Relaxed structures: amorphous Ge23Sb8Se49Te20

A learned potential made each cell by melting and quenching, and DFT then relaxed it at 0 K.

A cell of the glass, with its volume free (Ge23Sb8Se49Te20), relaxed in r2SCAN+rVV10:
100
Lattice="14.7376 0 0 0 14.7376 0 0 0 14.7376" pbc="T T T"
Ge 4.149 9.051 0.048
Te 13.186 13.619 0.048
Ge 13.93 8.696 0.477
Ge 7.399 14.428 0.531
Sb 4.923 2.607 0.596
Se 5.901 12.534 0.584
Se 6.017 4.993 0.81
Se 1.842 0.48 1.012
Se 6.305 8.557 0.956
Ge 10.965 14.322 1.15
Se 10.776 1.967 1.258
Ge 0.43 2.359 1.444
Se 11.96 9.625 1.485
Se 3.018 10.305 1.715
Ge 10.818 7.592 1.81
Se 0.282 7.34 2.056
Se 1.796 4.158 2.3
Se 14.207 12.274 2.434
Se 11.987 5.685 2.54
Se 8.361 4.296 2.966
Ge 2.209 8.426 2.957
Te 4.252 13.669 3.015
Te 7.307 0.396 3.057
Ge 9.298 2.131 3.101
Se 3.916 6.846 3.142
Se 13.833 1.45 3.185
Se 10.44 13.215 3.18
Se 9.129 7.877 3.377
Sb 1 14.371 3.376
Se 6.536 10.511 4.057
Ge 12.47 12.352 4.095
Te 5.12 3.351 4.315
Sb 10.1 5.594 4.384
Ge 2.555 3.828 4.563
Se 10.96 2.303 4.886
Sb 4.312 11.556 4.982
Se 1.76 9.139 5.165
Se 4.752 14.052 5.538
Se 12.507 10.187 5.583
Se 2.103 1.715 5.671
Sb 3.66 7.392 5.791
Se 6.01 5.076 5.977
Te 13.386 14.144 5.982
Se 1.888 5.488 6.11
Ge 7.513 10.562 6.196
Se 9.062 12.393 6.32
Se 7.513 1.508 6.435
Se 13.588 3.721 6.562
Ge 14.656 1.602 6.678
Se 8.974 8.787 6.82
Ge 9.735 2.202 6.932
Te 12.595 7.733 6.949
Ge 10.521 10.607 6.865
Ge 7.013 3.557 7.573
Se 5.682 10.969 7.664
Se 1.819 12.288 7.862
Se 9.262 4.279 8.021
Se 10.783 0.58 8.356
Se 6.599 6.937 8.476
Se 5.137 14.471 8.458
Se 2.99 8.126 8.698
Te 14.133 4.895 8.837
Sb 14.253 13.174 8.785
Se 0.258 0.976 8.979
Sb 3.471 1.752 9.091
Se 11.142 10.954 9.126
Ge 12.253 8.848 9.231
Te 4.175 5.702 9.366
Sb 5.36 8.977 9.411
Te 5.847 3.274 9.938
Te 2.892 11.353 9.951
Te 9.005 0.608 10.142
Te 14.621 9.097 10.238
Te 1.678 4.37 10.361
Ge 4.34 13.498 10.44
Se 10.915 7.303 10.488
Te 12.205 3.491 10.785
Se 6.494 13.106 11.342
Se 3.113 0.566 11.401
Te 0.194 13.083 11.732
Ge 14.251 2.076 11.974
Se 6.279 6.815 12.102
Ge 13.958 10.681 12.185
Te 12.357 14.731 12.198
Te 10.187 2.009 12.28
Ge 11.478 8.166 12.602
Se 8.123 10.17 12.576
Se 11.604 10.558 12.624
Se 4.243 10.368 12.803
Te 3.738 3.566 12.889
Ge 6.251 11.596 13.146
Se 13.34 7.057 13.577
Ge 7.427 8.202 13.648
Ge 4.805 5.759 13.689
Se 6.666 1.399 13.809
Te 9.7 6.873 14.127
Se 2.93 7.143 14.137
Se 0.527 10.341 14.164
Te 13.858 3.481 14.276
Se 9.363 13.505 14.313

A cell of the glass, with its volume free (Ge23Sb8Se49Te20), relaxed in r2SCAN+rVV10:
100
Lattice="14.826 0 0 0 14.826 0 0 0 14.826" pbc="T T T"
Se 12.478 3.114 0.291
Te 0.864 10.331 0.562
Se 13.205 10.991 0.633
Ge 10.837 13.827 0.731
Te 4.268 13.915 0.789
Se 5.913 5.246 0.866
Se 8.648 7.923 0.867
Ge 6.886 3.069 1.062
Te 3.801 8.209 1.174
Se 9.176 3.79 1.296
Se 9.839 11.745 1.378
Se 0.832 4.781 1.697
Ge 8.042 5.801 1.769
Se 14.376 0.127 1.897
Te 3.096 1.293 1.951
Ge 13.333 4.541 2.015
Sb 4.966 10.618 2.106
Ge 12.531 1.572 2.168
Te 6.715 13.937 2.223
Se 12.355 6.643 2.395
Se 10.559 0.394 2.642
Sb 5.704 1.929 3.226
Ge 8.537 8.525 3.177
Ge 10.732 11.535 3.589
Se 4.464 4.296 3.78
Sb 0.341 8.573 3.812
Se 6.929 10.14 3.779
Se 13.071 11.919 3.756
Se 12.723 3.182 3.893
Se 8.315 6.331 4.087
Se 10.614 9.23 4.115
Se 2.596 9.902 4.334
Se 8.009 2.689 4.716
Se 1.013 2.865 4.677
Se 1.565 6.441 4.766
Te 1.93 13.783 4.976
Se 9.466 12.928 5.063
Se 5.395 7.404 5.374
Ge 3.189 3.324 5.484
Ge 3.124 7.99 5.634
Se 13.05 0.427 5.706
Ge 0.559 0.907 5.971
Se 13.835 8.947 6.024
Ge 13.205 12.83 5.959
Se 4.67 1.404 6.161
Ge 6.578 3.15 6.456
Ge 5.444 5.419 6.749
Te 0.703 12.366 6.988
Ge 9.684 11.686 7.07
Se 8.725 9.512 7.163
Se 3.282 4.678 7.46
Ge 0.277 7.848 7.696
Se 11.992 11.659 7.672
Se 2.534 8.535 7.886
Te 10.417 4.79 7.963
Se 14.563 5.523 8.019
Se 11.071 7.236 8.223
Ge 3.618 0.973 8.398
Te 1.096 1.697 8.415
Se 6.802 6.434 8.467
Se 3.553 13.417 8.557
Te 7.701 2.399 8.717
Se 8.316 12.679 8.744
Se 12.481 14.654 8.997
Se 5.369 10.106 9.199
Ge 7.72 10.375 9.172
Ge 13.012 6.641 9.438
Se 14.278 8.606 9.826
Ge 6.898 4.59 9.968
Sb 12.961 2.108 10.165
Sb 4.562 7.885 10.43
Ge 10.385 4.487 10.547
Ge 2.508 13.511 10.737
Te 4.947 1.607 10.787
Se 4.761 4.387 10.862
Te 11.355 10.178 10.939
Te 0.405 11.986 10.965
Ge 13.206 13.631 10.985
Se 10.579 2.246 11.201
Te 6.069 13.67 11.192
Te 8.763 9.537 11.439
Se 12.274 5.661 11.475
Se 8.437 5.229 11.659
Te 2.355 1.125 11.813
Se 11.387 12.523 12.097
Se 13.888 0.75 12.233
Se 2.933 9.136 12.172
Se 4.092 12.434 12.17
Te 0.625 4.796 12.432
Se 6.179 7.508 12.463
Se 2.922 4.245 13.528
Ge 4.735 8.923 13.699
Se 9.735 0.124 13.817
Se 6.539 2.096 13.766
Te 0.295 7.804 14.078
Sb 7.141 14.41 14.162
Te 6.272 10.921 14.43
Sb 0.961 2.986 14.666
Sb 13.4 13.467 14.732
Te 12.53 7.561 14.803

A cell of the glass, with its volume free (Ge23Sb8Se49Te20), relaxed in r2SCAN+rVV10:
100
Lattice="14.6039 0 0 0 14.6039 0 0 0 14.6039" pbc="T T T"
Te 5.226 9.668 0.107
Se 13.589 1.745 0.243
Se 2.159 12.341 0.224
Se 8.01 5.815 0.312
Te 9.626 2.138 0.436
Sb 10.644 12.777 0.719
Se 12.012 5.421 0.844
Te 9.304 8.22 0.844
Te 1.324 8.249 1.231
Ge 9.639 4.492 1.402
Se 8.168 12.205 1.362
Te 13.441 9.6 1.486
Ge 6.688 14.003 1.5
Se 5.451 3.189 1.636
Ge 11.781 1.566 1.776
Se 10.705 10.425 1.835
Ge 4.626 5.376 2.031
Se 4.67 13.019 2.401
Ge 5.284 10.698 2.495
Se 11.704 14.024 2.797
Se 6.396 6.682 3.037
Se 7.367 0.962 3.143
Se 12.617 3.105 3.402
Se 2.728 5.413 3.457
Se 9.055 4.689 3.698
Se 3.676 9.615 3.844
Se 7.228 10.244 3.815
Se 11.579 7.513 4.121
Ge 12.945 9.528 4.07
Se 2.09 1.799 4.602
Sb 8.694 13.936 4.608
Ge 10.69 3.338 4.759
Se 5.715 3.279 4.997
Se 0.487 9.43 5.013
Se 11.645 11.37 4.953
Ge 3.381 3.764 5.062
Ge 5.584 9.162 5.192
Se 5.791 6.793 5.309
Se 14.588 5.473 5.358
Sb 4.123 0.308 5.617
Se 10.192 1.221 5.771
Te 2.694 12.445 5.891
Ge 12.547 6.447 5.982
Te 13.452 12.57 6.41
Te 14.466 1.609 6.698
Se 7.066 13.912 6.68
Se 11.17 4.603 6.793
Se 9.076 8.581 6.767
Ge 0.569 4.059 7.226
Se 2.912 4.401 7.293
Se 5.475 10.29 7.289
Te 6.745 3.6 7.436
Se 2.294 8.065 7.357
Sb 0.185 9.559 7.592
Se 12.699 7.976 7.769
Se 3.668 1.089 8.038
Sb 8.166 1.195 8.171
Sb 8.84 6.2 8.248
Ge 7.545 9.56 8.199
Se 1.673 12.6 8.233
Te 12.251 1.621 8.537
Te 12.028 13.44 8.604
Se 5.007 6.538 8.929
Se 8.544 11.632 8.929
Sb 4.07 13.365 9.146
Se 14.343 4.991 9.258
Ge 3.286 8.096 9.482
Se 8.606 3.775 9.761
Se 10.939 6.49 9.988
Te 6.997 7.718 10.148
Te 6.213 0.917 10.305
Ge 11.319 8.98 10.427
Se 4.102 10.092 10.535
Se 2.959 3.148 10.885
Ge 0.592 3.536 10.947
Te 14.404 1.06 11.065
Se 1.7 7.531 11.185
Ge 8.765 11.191 11.212
Te 0.268 11.306 11.222
Se 9.144 8.95 11.75
Se 3.427 13.723 11.668
Te 10.089 0.008 11.899
Se 11.541 3.496 11.91
Ge 2.229 9.714 12.01
Ge 2.229 1.13 12.084
Ge 10.256 5.527 12.126
Se 10.78 12.158 12.068
Te 7.845 4.599 12.154
Ge 7.464 14.259 12.192
Se 6.923 11.969 12.434
Te 12.861 8.637 12.661
Se 0.307 4.824 12.995
Te 14.502 12.573 13.661
Sb 4.566 3.29 13.756
Ge 12.954 3.778 13.78
Ge 11.127 7.135 13.86
Se 6.311 0.603 14.068
Te 3.945 6.032 14.226
Se 2.603 1.69 14.375
Ge 2.634 10.011 14.487

A cell of the glass, with its volume free (Ge23Sb8Se49Te20), relaxed in r2SCAN+rVV10:
100
Lattice="14.8698 0 0 0 14.8698 0 0 0 14.8698" pbc="T T T"
Sb 1.348 9.4 0.07
Se 10.796 10.519 0.383
Se 8.472 4.979 0.641
Se 11.372 2.268 0.76
Ge 9.041 2.659 0.783
Se 2.002 7.098 1.102
Se 4.547 10.009 1.136
Se 13.102 5.944 1.237
Sb 14.434 14.077 1.484
Se 4.916 4.268 1.564
Se 14.148 9.77 1.829
Se 11.973 13.478 2.036
Te 4.472 12.364 2.177
Se 3.212 0.734 2.291
Te 9.625 7.946 2.343
Ge 7.102 4.248 2.457
Te 8.451 10.396 2.744
Se 7.964 2.072 2.822
Ge 3.863 2.795 3.121
Sb 13.941 7.433 3.176
Se 10.825 4.832 3.572
Se 0.708 12.968 3.579
Se 2.04 4.274 3.798
Ge 0.452 10.646 3.797
Te 14.638 2.073 3.877
Te 11.618 8.748 4.115
Te 2.636 9.301 4.217
Se 12.284 1.163 4.424
Se 7.014 5.624 4.369
Te 6.764 9.498 4.749
Se 7.641 13.607 4.655
Ge 11.508 3.246 5.224
Se 4.847 2.505 5.276
Ge 9.159 5.147 5.258
Te 10.06 13.39 5.349
Se 14.057 9.983 5.703
Ge 3.17 4.084 5.866
Ge 6.782 11.786 5.909
Se 4.478 12.232 5.973
Se 9.378 2.985 6.268
Ge 14.68 2.6 6.447
Sb 1.113 8.195 6.355
Se 3.942 6.249 6.49
Se 13.119 4.389 6.574
Se 2.175 14.58 6.761
Te 9.833 7.066 6.869
Se 1.695 3.498 7.611
Se 13.691 0.789 7.682
Ge 4.228 13.844 7.7
Te 2.604 9.905 7.913
Ge 9.625 13.16 7.886
Se 6.004 0.43 8.063
Se 7.728 11.656 8.124
Se 11.612 11.87 8.233
Te 6.96 4.015 8.334
Ge 5.086 5.816 8.565
Ge 0.759 14.707 8.644
Se 6.033 7.944 8.896
Sb 8.806 5.924 9.234
Se 9.347 0.015 9.425
Se 10.603 3.982 9.41
Se 13.029 7.15 9.385
Se 0.192 12.551 9.424
Se 3.984 12.537 9.681
Ge 7.003 13.868 9.885
Te 0.79 6.695 10.051
Se 14.222 3.595 10.184
Sb 12.67 13.061 10.314
Ge 12.401 5.125 10.417
Te 1.476 9.276 10.387
Sb 10.929 9.551 10.393
Te 1.865 1.214 10.536
Te 3.563 5.146 10.586
Ge 3.496 14.228 11.288
Sb 6.723 7.964 11.458
Se 12.829 10.813 11.63
Se 8.975 11.004 11.561
Te 5.504 0.887 11.843
Te 9.457 2.485 12.111
Se 4.701 9.472 12.18
Te 5.716 5.41 12.263
Se 10.724 7.873 12.422
Ge 14.043 3.466 12.557
Se 12.288 5.024 12.841
Se 13.674 1.139 12.956
Te 2.641 12.603 13.161
Se 10.592 13.861 13.171
Se 14.547 8.176 13.352
Ge 9.548 9.653 13.41
Ge 11.353 1.255 13.469
Se 1.036 4.252 13.813
Se 6.706 12.503 13.823
Se 7.988 1.442 13.946
Ge 5.911 10.293 14.047
Se 14.196 12.464 14.252
Se 7.616 8.63 14.391
Te 4.49 1.07 14.618
Ge 0.152 6.283 14.712
Ge 11.848 12.585 14.715
Ge 4.617 13.376 14.67

A cell of the glass, with its volume free (Ge23Sb8Se49Te20), relaxed in r2SCAN+rVV10:
100
Lattice="14.8011 0 0 0 14.8011 0 0 0 14.8011" pbc="T T T"
Te 7.04 5.757 0.581
Ge 5.887 12.878 1.132
Te 10.964 4.249 1.241
Ge 2.411 12.545 1.218
Te 3.242 5.503 1.502
Se 3.995 14.269 1.459
Te 11.611 14.381 1.604
Sb 12.323 6.631 1.944
Te 11.476 10.588 1.902
Te 0.087 13.473 1.856
Se 0.737 5.746 2.249
Se 2.252 2.259 2.588
Se 2.935 10.676 2.648
Te 9.98 8.181 2.84
Te 9.179 0.076 2.951
Se 5.678 8.267 2.97
Te 13.844 9.679 3.189
Se 6.796 12.179 3.217
Ge 0.606 0.727 3.414
Se 13.617 2.332 3.551
Ge 0.67 3.826 3.607
Ge 5.108 10.505 3.629
Te 8.558 5.559 3.678
Se 12.842 5.38 4.053
Se 1.728 8.174 4.132
Te 6.808 1.89 4.633
Ge 6.866 7.291 4.794
Sb 11.692 10.752 4.768
Se 12.459 13.279 4.995
Ge 10.242 14.077 5.246
Te 4.13 1.518 5.404
Se 0.926 0.237 5.737
Se 1.623 4.465 5.726
Sb 2.714 13.113 5.715
Ge 0.998 6.747 5.928
Se 9.683 5.333 5.991
Se 8.079 8.918 6.049
Ge 2.482 9.508 5.985
Se 4.707 10.475 5.977
Se 8.94 12.224 6.05
Se 5.674 5.863 6.277
Se 1 11.276 6.481
Se 10.243 1.157 6.692
Te 13.433 7.416 6.705
Ge 7.904 1.492 6.95
Ge 7.73 5.255 7.358
Se 2.482 7.731 7.554
Ge 4.569 0.624 7.816
Se 12.792 3.792 7.759
Se 12.215 11.081 7.924
Se 6.736 14.508 8.016
Ge 9.954 11.767 8.204
Se 3.157 13.581 8.249
Ge 7.325 8.655 8.307
Se 7.686 3.217 8.555
Se 13.239 14.586 8.912
Se 3.978 2.562 9.111
Sb 13.657 5.934 9.084
Te 4.925 9.477 9.165
Se 7.91 6.587 9.316
Ge 13.193 2.141 9.408
Se 11.434 7.345 9.536
Se 8.72 10.213 9.509
Ge 12.49 9.441 9.745
Se 9.475 13.59 9.658
Se 0.019 9.679 10.024
Te 2.448 5.828 10.381
Se 0.448 2.572 10.509
Ge 11.465 14.536 10.511
Se 11.236 2.11 10.798
Te 4.469 7.688 11.165
Ge 4.849 2.192 11.261
Se 6.254 12.449 11.321
Se 7.125 1.329 11.409
Se 11.643 10.584 11.635
Sb 14.031 11.641 11.656
Te 12.541 4.938 12.192
Se 7.1 8.794 12.341
Se 5.006 4.266 12.376
Se 8.906 4.125 12.459
Se 3.83 0.448 12.556
Ge 6.046 14.398 12.647
Ge 14.392 3.148 12.653
Se 11.445 13.667 12.737
Ge 1.54 6.038 12.805
Ge 7.027 11.028 13.017
Te 13.979 7.129 13.093
Se 10.367 7.554 13.662
Te 2.25 11.278 13.709
Sb 6.903 3.262 13.842
Se 1.482 3.894 13.816
Sb 11.404 1.15 14.033
Se 14.576 10.651 13.99
Se 13.965 1.335 14.106
Se 9.097 11.217 14.162
Ge 9.463 5.459 14.333
Te 3.073 7.459 14.424
Se 5.303 10.929 14.71
Se 7.306 14.331 14.694
Sb 8.341 8.729 14.779

A cell of the glass, with its volume free (Ge23Sb8Se49Te20), relaxed in r2SCAN+rVV10:
100
Lattice="14.8401 0 0 0 14.8401 0 0 0 14.8401" pbc="T T T"
Se 13.196 6.144 0.509
Se 10.595 9.589 0.506
Ge 9.328 11.651 0.457
Ge 2.783 13.8 0.461
Ge 14.194 4.054 1.181
Se 1.239 8.388 1.188
Ge 1.212 10.735 1.151
Ge 12.345 10.995 1.277
Se 7.143 11.687 1.273
Se 0.691 14.535 1.287
Se 12.6 2.337 1.398
Te 11.051 13.218 1.612
Se 3.276 5.455 1.682
Se 4.691 14.02 1.821
Se 5.221 2.891 1.866
Te 8.881 0.905 2.085
Te 5.435 8.592 2.36
Sb 7.651 3.46 2.589
Ge 3.021 7.637 2.563
Ge 4.445 1.093 3.238
Se 0.37 4.798 3.168
Se 13.094 9.996 3.277
Se 1.592 11.831 3.256
Te 6.495 6.478 3.801
Se 11.21 4.062 4.027
Sb 7.403 12.111 3.968
Sb 4.062 4.99 4.112
Te 2.07 1.75 4.171
Ge 14.265 11.835 4.203
Se 13.463 14.09 4.151
Se 8.435 9.751 4.262
Se 4.799 11.746 4.42
Se 2.614 7.132 4.845
Sb 13.427 4.903 5.076
Te 6.069 0.509 5.17
Te 7.269 3.016 5.352
Se 10.494 0.928 5.677
Te 9.781 5.378 5.726
Se 10.662 11.977 5.686
Se 11.724 8.251 5.765
Ge 11.945 13.95 6.013
Te 2.107 14.633 6.061
Se 14.228 2.688 6.18
Se 14.451 11.211 6.477
Ge 12.212 10.412 6.616
Ge 5.121 10.918 6.629
Se 5.916 8.717 6.852
Sb 8.275 9.841 6.9
Se 6.992 12.284 7.194
Se 3.301 3.552 7.417
Se 3.086 11.213 7.904
Ge 10.169 1.611 7.954
Sb 0.777 3.98 8
Ge 11.171 7.822 8.046
Ge 2.756 1.32 8.076
Se 8.911 7.291 8.238
Se 0.472 8.336 8.252
Te 9.497 4.12 8.354
Te 12.66 13.816 8.552
Se 8.401 0.401 8.95
Se 11.824 9.97 8.919
Te 12.54 5.74 8.993
Ge 2.542 9.2 9.112
Se 12.185 1.366 9.196
Se 4.171 7.475 9.309
Te 4.534 0.198 9.516
Se 0.901 1.863 9.503
Sb 9.465 12.956 9.529
Ge 14.421 7.203 10.156
Se 5.823 4.098 10.299
Se 6.07 10.572 10.492
Se 7.22 6.944 10.937
Se 1.091 5.61 11.105
Sb 4.17 2.33 11.344
Ge 2.902 7.167 11.311
Se 9.513 3.333 11.406
Te 7.033 12.742 11.383
Se 2.1 9.428 11.465
Se 9.711 9.883 11.662
Te 11.255 6.063 11.839
Ge 7.488 9.125 11.774
Se 10.695 13.497 11.816
Ge 7.275 3.481 12.07
Te 13.064 8.287 12.091
Te 12.995 3.258 12.231
Te 13.58 0.597 12.661
Ge 9.215 11.926 12.786
Se 6.127 1.547 12.874
Ge 6.192 6.7 13.074
Se 2.733 0.19 13.249
Se 3.87 6.168 13.214
Se 6.685 8.836 14.005
Se 7.294 4.881 14.104
Ge 0.73 1.101 14.201
Te 9.248 1.533 14.266
Ge 11.372 3.044 14.288
Se 14.175 11.229 14.611
Se 1.223 3.38 14.666
Se 3.029 11.495 14.696
Te 10.763 5.65 14.755
